Relaxed surfaces of CaSe (Fm-3m)

Miller indices refer to the conventional cell with roughly a = 5.9 Å. A slab's termination, or an adsorbate's site, needn't be the most stable one. Unless it was free, the lattice is the bulk crystal's, which may come from another functional.

A (100) slab (5 Ca and 5 Se atoms), relaxed in r2SCAN+rVV10:
10
Lattice="4.1778 0 0 0 4.1778 0 0 0 26.8365" pbc="T T F"
Se 2.089 2.089 7.464
Ca 0 0 7.589
Ca 2.089 2.089 10.443
Se 0 0 10.479
Ca 0 0 13.418
Se 2.089 2.089 13.418
Se 0 0 16.357
Ca 2.089 2.089 16.394
Ca 0 0 19.248
Se 2.089 2.089 19.372

A (100) slab (7 Ca and 7 Se atoms), relaxed in r2SCAN+rVV10 with the first 6 atoms held:
14
Lattice="4.1778 0 0 0 4.1778 0 0 0 32.7447" pbc="T T F"
Ca 0 0 13.418
Se 2.089 2.089 13.418
Se 0 0 16.372
Ca 2.089 2.089 16.372
Ca 0 0 19.326
Se 2.089 2.089 19.326
Se 2.089 2.089 7.464
Ca 0 0 7.589
Ca 2.089 2.089 10.443
Se 0 0 10.479
Se 0 0 22.266
Ca 2.089 2.089 22.302
Ca 0 0 25.156
Se 2.089 2.089 25.281
